Relaxed surfaces of CaNa2Mn2SiV2O12 (I41/acd)

Miller indices refer to the conventional cell with roughly a = 12.0 Å, c = 12.7 Å. A slab's termination, or an adsorbate's site, needn't be the most stable one. Unless it was free, the lattice is the bulk crystal's, which may come from another functional.

A (110) slab with O added as an adsorbate (4 Ca, 8 Mn, 8 Na, 49 O, 4 Si and 8 V atoms, net moment 2.1 μB), relaxed in r2SCAN with the first 46 atoms held:
81
Lattice="10.5625 0 0 -3.1222 10.0905 0 0 0 23.5213" pbc="T T F"
O 7.867 4.113 6.194
O 0.746 4.072 6.312
Mn -0.853 4.609 6.426
O -0.792 6.258 6.52
Mn 5.474 0.334 6.648
O 6.079 2.104 6.569
Na 1.242 1.798 6.728
O 5.658 7.751 6.653
O 5.428 4.823 6.807
O 9.517 1.686 7.153
V 6.642 3.567 7.198
O 3.154 8.833 7.246
Na -0.431 8.261 7.361
V 5.216 6.427 7.479
O 3.982 0.086 7.819
O 3.433 6.283 7.814
O -2.059 9.922 7.831
Ca 5.368 9.925 7.98
O -1.103 4.193 8.19
Si 2.894 7.743 8.42
Si -0.798 2.583 8.455
Ca 1.113 5.052 8.457
O 0.783 2.678 8.896
O 1.376 7.412 8.896
O 6.698 3.61 8.982
O 6.024 6.48 8.982
V 4.394 0.654 9.408
V -2.235 9.436 9.408
O 3.453 2.108 9.508
Na 4.543 4.439 9.488
Na 8.179 5.652 9.488
O -1.294 7.982 9.508
O 8.746 1.978 9.551
O 3.976 8.112 9.551
O 6.055 0.884 9.686
O 6.667 9.207 9.686
O 2.362 4.593 10.413
O -0.203 5.498 10.413
Mn 1.86 2.523 10.511
Mn 7.141 2.523 10.511
Mn 0.299 7.568 10.511
Mn 5.58 7.568 10.511
O 1.358 0.453 10.609
O 0.801 9.638 10.609
O 8.228 4.161 11.335
O 4.494 5.929 11.335
O 5.538 3.086 11.302
O 7.213 7.016 11.325
Na 3.092 9.346 11.398
Na 9.722 0.751 11.543
O 0.322 2.85 11.52
O 1.862 7.318 11.535
V -0.646 4.318 11.591
V 2.675 5.809 11.556
O 7.547 1.326 12.005
O -0.726 7.846 12.054
O 5.151 8.578 12.146
O 2.996 2.369 12.199
Ca 2.659 0.047 12.522
Si 4.554 2.741 12.539
Si -2.321 7.598 12.467
O -2.764 9.188 12.744
O 2.395 5.153 13.148
O -0.465 4.761 13.174
O 5.09 1.353 13.284
Mn 4.175 5.737 13.333
Ca 7.27 4.791 13.413
O 4.785 4.011 13.55
V 6.894 1.305 13.597
Na 1.224 3.204 13.69
O 5.759 6.555 13.805
O 8.328 6.702 13.763
V 5.083 8.206 13.821
Na 0.047 6.784 14.022
O 3.543 7.373 14.001
O 0.086 1.245 14.198
O 4.151 9.906 14.292
O 7.377 2.661 14.393
Mn -2.79 9.752 14.444
O -1.206 9.455 14.778
O 6.393 8.825 14.963

A (110) slab with O added as an adsorbate (4 Ca, 8 Mn, 8 Na, 49 O, 4 Si and 8 V atoms, net moment 4 μB), relaxed in r2SCAN with the first 46 atoms held:
81
Lattice="10.5625 0 0 -3.1222 10.0905 0 0 0 23.5213" pbc="T T F"
O 7.867 4.113 6.194
O 0.746 4.072 6.312
Mn -0.853 4.609 6.426
O -0.792 6.258 6.52
Mn 5.474 0.334 6.648
O 6.079 2.104 6.569
Na 1.242 1.798 6.728
O 5.658 7.751 6.653
O 5.428 4.823 6.807
O 9.517 1.686 7.153
V 6.642 3.567 7.198
O 3.154 8.833 7.246
Na -0.431 8.261 7.361
V 5.216 6.427 7.479
O 3.982 0.086 7.819
O 3.433 6.283 7.814
O -2.059 9.922 7.831
Ca 5.368 9.925 7.98
O -1.103 4.193 8.19
Si 2.894 7.743 8.42
Si -0.798 2.583 8.455
Ca 1.113 5.052 8.457
O 0.783 2.678 8.896
O 1.376 7.412 8.896
O 6.698 3.61 8.982
O 6.024 6.48 8.982
V 4.394 0.654 9.408
V -2.235 9.436 9.408
O 3.453 2.108 9.508
Na 4.543 4.439 9.488
Na 8.179 5.652 9.488
O -1.294 7.982 9.508
O 8.746 1.978 9.551
O 3.976 8.112 9.551
O 6.055 0.884 9.686
O 6.667 9.207 9.686
O 2.362 4.593 10.413
O -0.203 5.498 10.413
Mn 1.86 2.523 10.511
Mn 7.141 2.523 10.511
Mn 0.299 7.568 10.511
Mn 5.58 7.568 10.511
O 1.358 0.453 10.609
O 0.801 9.638 10.609
O 8.228 4.161 11.335
O 4.494 5.929 11.335
O 7.219 6.974 11.264
Na 3.104 9.282 11.334
O 5.582 3.139 11.43
Na 9.746 0.819 11.519
O 1.919 7.271 11.475
O 0.331 2.887 11.559
V -0.635 4.363 11.631
V 2.796 5.778 11.581
O 7.513 1.204 12.074
O -0.777 7.763 12.112
O 2.977 2.362 12.182
Si 8.179 7.576 12.443
O 5.147 8.415 12.387
Ca 2.671 0.015 12.511
Si 4.511 2.703 12.594
Ca 6.535 5.085 12.7
O -2.772 9.192 12.737
O 2.442 5.221 13.14
O 5 1.231 13.211
O -0.404 4.904 13.164
V 6.762 1.116 13.611
O 4.755 3.867 13.702
O 7.868 6.659 13.701
Na 1.182 3.308 13.891
V 5.004 8.326 14.054
O 0.37 1.176 14.292
O 3.8 9.583 14.383
O 7.238 2.368 14.472
Na -0.564 6.722 14.458
O 4.537 6.765 14.491
Mn -2.694 9.667 14.458
Mn 3.596 5.038 14.645
O -1.167 9.161 14.784
O 6.403 8.866 14.997
O 2.561 4.162 15.575

A (110) slab (4 Ca, 8 Mn, 8 Na, 48 O, 4 Si and 8 V atoms, net moment 4.4 μB), relaxed in r2SCAN with the first 46 atoms held:
80
Lattice="10.5625 0 0 -3.1222 10.0905 0 0 0 23.5213" pbc="T T F"
O 7.867 4.113 6.194
O 0.746 4.072 6.312
Mn -0.853 4.609 6.426
O -0.792 6.258 6.52
Mn 5.474 0.334 6.648
O 6.079 2.104 6.569
Na 1.242 1.798 6.728
O 5.658 7.751 6.653
O 5.428 4.823 6.807
O 9.517 1.686 7.153
V 6.642 3.567 7.198
O 3.154 8.833 7.246
Na -0.431 8.261 7.361
V 5.216 6.427 7.479
O 3.982 0.086 7.819
O 3.433 6.283 7.814
O -2.059 9.922 7.831
Ca 5.368 9.925 7.98
O -1.103 4.193 8.19
Si 2.894 7.743 8.42
Si -0.798 2.583 8.455
Ca 1.113 5.052 8.457
O 0.783 2.678 8.896
O 1.376 7.412 8.896
O 6.698 3.61 8.982
O 6.024 6.48 8.982
V 4.394 0.654 9.408
V -2.235 9.436 9.408
O 3.453 2.108 9.508
Na 4.543 4.439 9.488
Na 8.179 5.652 9.488
O -1.294 7.982 9.508
O 8.746 1.978 9.551
O 3.976 8.112 9.551
O 6.055 0.884 9.686
O 6.667 9.207 9.686
O 2.362 4.593 10.413
O -0.203 5.498 10.413
Mn 1.86 2.523 10.511
Mn 7.141 2.523 10.511
Mn 0.299 7.568 10.511
Mn 5.58 7.568 10.511
O 1.358 0.453 10.609
O 0.801 9.638 10.609
O 8.228 4.161 11.335
O 4.494 5.929 11.335
O 7.184 6.968 11.31
O 5.596 3.18 11.433
Na 3.12 9.299 11.368
O 0.321 2.871 11.535
O 1.939 7.259 11.472
Na 9.781 0.756 11.573
V -0.634 4.352 11.614
V 2.793 5.771 11.588
O 7.559 1.254 12.011
O -0.772 7.723 12.069
O 2.994 2.392 12.177
Si 8.179 7.577 12.459
Ca 2.664 0.03 12.554
Si 4.518 2.76 12.59
O 5.07 8.477 12.582
O -2.724 9.171 12.776
Ca 6.798 4.91 12.889
O 5.073 1.32 13.23
O -0.401 4.853 13.163
O 2.414 5.233 13.179
V 6.845 1.4 13.558
Na 1.234 3.209 13.657
O 4.72 3.901 13.727
O 7.955 6.652 13.737
O 7.276 2.839 14.166
O 0.758 1.141 14.323
Na -0.369 6.813 14.273
V 4.977 8.616 14.263
Mn 3.913 5.483 14.382
Mn -2.449 9.589 14.522
O 7.145 0.016 14.579
O -0.85 9.08 14.662
O 4.223 7.248 14.949
O 6.425 8.946 15.076

A (110) slab with OH added as an adsorbate (4 Ca, 1 H, 8 Mn, 8 Na, 49 O, 4 Si and 8 V atoms, net moment 5 μB), relaxed in r2SCAN with the first 46 atoms held:
82
Lattice="10.5625 0 0 -3.1222 10.0905 0 0 0 23.5213" pbc="T T F"
O 7.867 4.113 6.194
O 0.746 4.072 6.312
Mn -0.853 4.609 6.426
O -0.792 6.258 6.52
Mn 5.474 0.334 6.648
O 6.079 2.104 6.569
Na 1.242 1.798 6.728
O 5.658 7.751 6.653
O 5.428 4.823 6.807
O 9.517 1.686 7.153
V 6.642 3.567 7.198
O 3.154 8.833 7.246
Na -0.431 8.261 7.361
V 5.216 6.427 7.479
O 3.982 0.086 7.819
O 3.433 6.283 7.814
O -2.059 9.922 7.831
Ca 5.368 9.925 7.98
O -1.103 4.193 8.19
Si 2.894 7.743 8.42
Si -0.798 2.583 8.455
Ca 1.113 5.052 8.457
O 0.783 2.678 8.896
O 1.376 7.412 8.896
O 6.698 3.61 8.982
O 6.024 6.48 8.982
V 4.394 0.654 9.408
V -2.235 9.436 9.408
O 3.453 2.108 9.508
Na 4.543 4.439 9.488
Na 8.179 5.652 9.488
O -1.294 7.982 9.508
O 8.746 1.978 9.551
O 3.976 8.112 9.551
O 6.055 0.884 9.686
O 6.667 9.207 9.686
O 2.362 4.593 10.413
O -0.203 5.498 10.413
Mn 1.86 2.523 10.511
Mn 7.141 2.523 10.511
Mn 0.299 7.568 10.511
Mn 5.58 7.568 10.511
O 1.358 0.453 10.609
O 0.801 9.638 10.609
O 8.228 4.161 11.335
O 4.494 5.929 11.335
O 7.189 6.998 11.256
Na 3.098 9.283 11.344
O 5.582 3.137 11.42
Na 9.746 0.82 11.508
O 1.902 7.28 11.479
O 0.329 2.885 11.562
V -0.637 4.361 11.63
V 2.786 5.778 11.583
O 7.525 1.219 12.053
O -0.8 7.763 12.106
O 2.978 2.349 12.171
Si 8.161 7.591 12.445
O 5.152 8.435 12.353
Ca 2.683 0.017 12.508
Si 4.506 2.717 12.596
Ca 6.517 5.052 12.714
O -2.771 9.21 12.751
O 2.424 5.196 13.104
O 5.01 1.231 13.198
O -0.426 4.903 13.163
V 6.772 1.162 13.588
O 4.74 3.859 13.704
O 7.837 6.663 13.69
Na 1.169 3.349 13.906
V 5.036 8.383 14.043
O 0.438 1.19 14.337
O 7.238 2.44 14.423
O 3.85 9.654 14.383
Na -0.565 6.71 14.451
Mn -2.659 9.678 14.473
O 4.521 6.881 14.55
Mn 3.589 5.134 14.715
O -1.141 9.136 14.787
O 6.431 8.9 15.014
O 2.171 4.348 15.739
H 2.298 4.026 16.632

A (110) slab with O added as an adsorbate (4 Ca, 8 Mn, 8 Na, 49 O, 4 Si and 8 V atoms, net moment 4 μB), relaxed in HSE06+D4 with the first 46 atoms held:
81
Lattice="10.5625 0 0 -3.1222 10.0905 0 0 0 23.5213" pbc="T T F"
O 7.867 4.113 6.194
O 0.746 4.072 6.312
Mn -0.853 4.609 6.426
O -0.792 6.258 6.52
Mn 5.474 0.334 6.648
O 6.079 2.104 6.569
Na 1.242 1.798 6.728
O 5.658 7.751 6.653
O 5.428 4.823 6.807
O 9.517 1.686 7.153
V 6.642 3.567 7.198
O 3.154 8.833 7.246
Na -0.431 8.261 7.361
V 5.216 6.427 7.479
O 3.982 0.086 7.819
O 3.433 6.283 7.814
O -2.059 9.922 7.831
Ca 5.368 9.925 7.98
O -1.103 4.193 8.19
Si 2.894 7.743 8.42
Si -0.798 2.583 8.455
Ca 1.113 5.052 8.457
O 0.783 2.678 8.896
O 1.376 7.412 8.896
O 6.698 3.61 8.982
O 6.024 6.48 8.982
V 4.394 0.654 9.408
V -2.235 9.436 9.408
O 3.453 2.108 9.508
Na 4.543 4.439 9.488
Na 8.179 5.652 9.488
O -1.294 7.982 9.508
O 8.746 1.978 9.551
O 3.976 8.112 9.551
O 6.055 0.884 9.686
O 6.667 9.207 9.686
O 2.362 4.593 10.413
O -0.203 5.498 10.413
Mn 1.86 2.523 10.511
Mn 7.141 2.523 10.511
Mn 0.299 7.568 10.511
Mn 5.58 7.568 10.511
O 1.358 0.453 10.609
O 0.801 9.638 10.609
O 8.228 4.161 11.335
O 4.494 5.929 11.335
O 7.178 7 11.234
Na 3.081 9.263 11.335
O 5.584 3.121 11.399
Na 9.742 0.857 11.515
O 0.326 2.91 11.541
O 1.907 7.251 11.464
V -0.64 4.368 11.616
V 2.797 5.771 11.573
O 7.505 1.205 12.083
O -0.811 7.779 12.096
O 2.985 2.347 12.159
O 5.132 8.391 12.347
Si 8.15 7.599 12.42
Ca 2.674 0.018 12.506
Si 4.513 2.704 12.576
Ca 6.502 5.081 12.664
O -2.813 9.204 12.709
O -0.414 4.91 13.128
O 2.46 5.216 13.083
O 5.004 1.225 13.186
V 6.743 1.089 13.594
O 4.781 3.858 13.666
O 7.833 6.657 13.652
Na 1.166 3.306 13.91
V 4.974 8.314 14.006
O 0.226 1.196 14.232
O 3.759 9.539 14.315
Na -0.618 6.708 14.433
Mn -2.768 9.711 14.409
O 7.229 2.279 14.499
O 4.528 6.799 14.478
Mn 3.612 4.997 14.71
O -1.237 9.258 14.738
O 6.353 8.864 14.936
O 2.566 4.002 15.538
